Relaxed surfaces of YGe2 (Cmmm)

Miller indices refer to the conventional cell with roughly a = 4.0 Å, b = 16.0 Å, c = 4.1 Å. A slab's termination, or an adsorbate's site, needn't be the most stable one. Unless it was free, the lattice is the bulk crystal's, which may come from another functional.

A (151) slab (16 Ge and 8 Y atoms), relaxed in RPBE:
24
Lattice="5.7669 0 0 1.2272 10.7467 0 0 0 23.8043" pbc="T T F"
Ge 2.727 2.055 8.528
Ge 5.795 2.071 8.634
Ge 5.516 10.613 8.593
Y 2.637 10.13 8.732
Y 4.154 4.55 9.244
Ge 2.761 7.267 9.473
Ge 1.253 5.254 9.608
Y 5.618 7.991 10.178
Ge 3.006 0.083 11.088
Ge 5.67 0.101 11.086
Y 1.437 2.68 11.399
Ge 4.288 3.319 11.899
Ge 5.675 5.495 11.906
Y 2.76 6.134 12.405
Ge 1.191 8.732 12.716
Ge 4.294 8.713 12.718
Y 4.346 0.823 13.626
Ge 2.943 3.56 14.197
Ge 1.436 1.547 14.332
Y 5.809 4.264 14.56
Y 2.786 9.431 15.072
Ge 4.169 6.744 15.17
Ge 5.675 8.948 15.211
Ge 1.47 6.759 15.276

A (151) slab with N added as an adsorbate (16 Ge, 1 N and 8 Y atoms), relaxed in RPBE with the first 14 atoms held:
25
Lattice="5.7669 0 0 1.2272 10.7467 0 0 0 23.8043" pbc="T T F"
Ge 2.727 2.055 7.278
Ge 5.516 10.613 7.343
Ge 5.795 2.071 7.384
Y 2.637 10.13 7.482
Y 4.154 4.55 7.994
Ge 2.761 7.267 8.223
Ge 1.253 5.254 8.358
Y 5.618 7.991 8.928
Ge 3.006 0.083 9.838
Ge 5.67 0.101 9.836
Y 1.437 2.68 10.149
Ge 4.288 3.319 10.649
Ge 5.675 5.495 10.656
Y 2.76 6.134 11.155
Ge 1.186 8.715 11.468
Ge 4.305 8.688 11.469
Y 4.408 0.777 12.524
Ge 2.875 3.671 12.789
Ge 1.689 1.454 13.23
Y 5.728 4.027 13.402
Y 2.776 9.242 13.844
N 5.781 1.853 13.9
Ge 4.144 6.59 13.986
Ge 5.662 8.767 13.998
Ge 1.476 6.582 14.097

A (151) slab with N added as an adsorbate (16 Ge, 1 N and 8 Y atoms), relaxed in RPBE with the first 14 atoms held:
25
Lattice="5.7669 0 0 1.2272 10.7467 0 0 0 23.8043" pbc="T T F"
Ge 2.727 2.055 7.278
Ge 5.516 10.613 7.343
Ge 5.795 2.071 7.384
Y 2.637 10.13 7.482
Y 4.154 4.55 7.994
Ge 2.761 7.267 8.223
Ge 1.253 5.254 8.358
Y 5.618 7.991 8.928
Ge 3.006 0.083 9.838
Ge 5.67 0.101 9.836
Y 1.437 2.68 10.149
Ge 4.288 3.319 10.649
Ge 5.675 5.495 10.656
Y 2.76 6.134 11.155
Ge 1.203 8.736 11.498
Ge 4.272 8.727 11.516
Y 4.339 0.862 12.365
Ge 2.925 3.599 12.945
Ge 1.452 1.581 13.091
Y 5.81 4.236 13.271
Ge 5.679 9.035 13.849
Ge 4.27 6.731 14.028
Y 2.785 9.451 13.972
Ge 1.371 6.747 14.058
N 2.834 7.465 15.045

A (111) slab (12 Ge and 6 Y atoms), relaxed in RPBE with the first 8 atoms held:
18
Lattice="5.7669 0 0 1.3988 8.1024 0 0 0 23.8087" pbc="T T F"
Ge 1.485 7.59 10.486
Ge 4.368 7.59 10.486
Ge 5.853 4.231 11.344
Y 2.969 5.113 11.503
Y 1.57 1.452 12.306
Ge 4.454 2.333 12.465
Ge 1.57 7.077 13.322
Ge 4.454 7.077 13.322
Ge 3.01 4.333 8.259
Ge 2.869 6.853 8.378
Y 5.793 5.561 8.824
Y 4.333 1.984 9.548
Ge 1.416 2.88 9.544
Ge 3.124 3.685 14.265
Y 5.974 4.58 14.26
Y 4.514 1.003 14.984
Ge 3.07 7.813 15.432
Ge 1.529 2.231 15.547

A (111) slab (12 Ge and 6 Y atoms), relaxed in RPBE with the first 11 atoms held:
18
Lattice="5.7669 0 0 1.3988 8.1024 0 0 0 23.8087" pbc="T T F"
Ge 3.01 4.333 7.009
Ge 2.869 6.853 7.128
Y 5.793 5.561 7.574
Y 4.333 1.984 8.298
Ge 1.416 2.88 8.294
Ge 1.485 7.59 9.236
Ge 4.368 7.59 9.236
Ge 5.853 4.231 10.094
Y 2.969 5.113 10.253
Y 1.57 1.452 11.056
Ge 4.454 2.333 11.215
Ge 1.472 7.036 12.001
Ge 4.58 7.02 11.974
Ge 3.127 3.661 13.032
Y 5.993 4.51 13.019
Y 4.533 0.992 13.718
Ge 3.093 7.727 14.042
Ge 1.565 2.149 14.309

A (111) slab with N added as an adsorbate (12 Ge, 1 N and 6 Y atoms), relaxed in RPBE with the first 11 atoms held:
19
Lattice="5.7669 0 0 1.3988 8.1024 0 0 0 23.8087" pbc="T T F"
Ge 3.01 4.333 7.009
Ge 2.869 6.853 7.128
Y 5.793 5.561 7.574
Y 4.333 1.984 8.298
Ge 1.416 2.88 8.294
Ge 1.485 7.59 9.236
Ge 4.368 7.59 9.236
Ge 5.853 4.231 10.094
Y 2.969 5.113 10.253
Y 1.57 1.452 11.056
Ge 4.454 2.333 11.215
Ge 1.41 6.999 12.11
Ge 4.603 7.01 12.056
Ge 3.01 3.644 12.845
Y 5.893 4.39 13.176
Ge 3.052 7.73 13.937
Y 4.646 1.209 13.951
N 5.881 2.82 14.723
Ge 1.874 2.196 14.776

A (111) slab (12 Ge and 6 Y atoms), relaxed in RPBE with the first 11 atoms held:
18
Lattice="5.7669 0 0 1.3988 8.1024 0 0 0 23.8087" pbc="T T F"
Ge 1.529 2.231 7.012
Ge 3.07 7.813 7.127
Y 4.514 1.003 7.575
Ge 3.124 3.685 8.293
Y 5.974 4.58 8.298
Ge 1.57 7.077 9.236
Ge 4.454 7.077 9.236
Ge 4.454 2.333 10.094
Y 1.57 1.452 10.253
Y 2.969 5.113 11.056
Ge 5.853 4.231 11.215
Ge 1.355 7.648 11.981
Ge 4.465 7.633 12.015
Y 4.313 2.057 13.023
Ge 1.41 2.902 13.033
Y 5.771 5.566 13.725
Ge 2.84 6.938 14.038
Ge 2.971 4.417 14.311
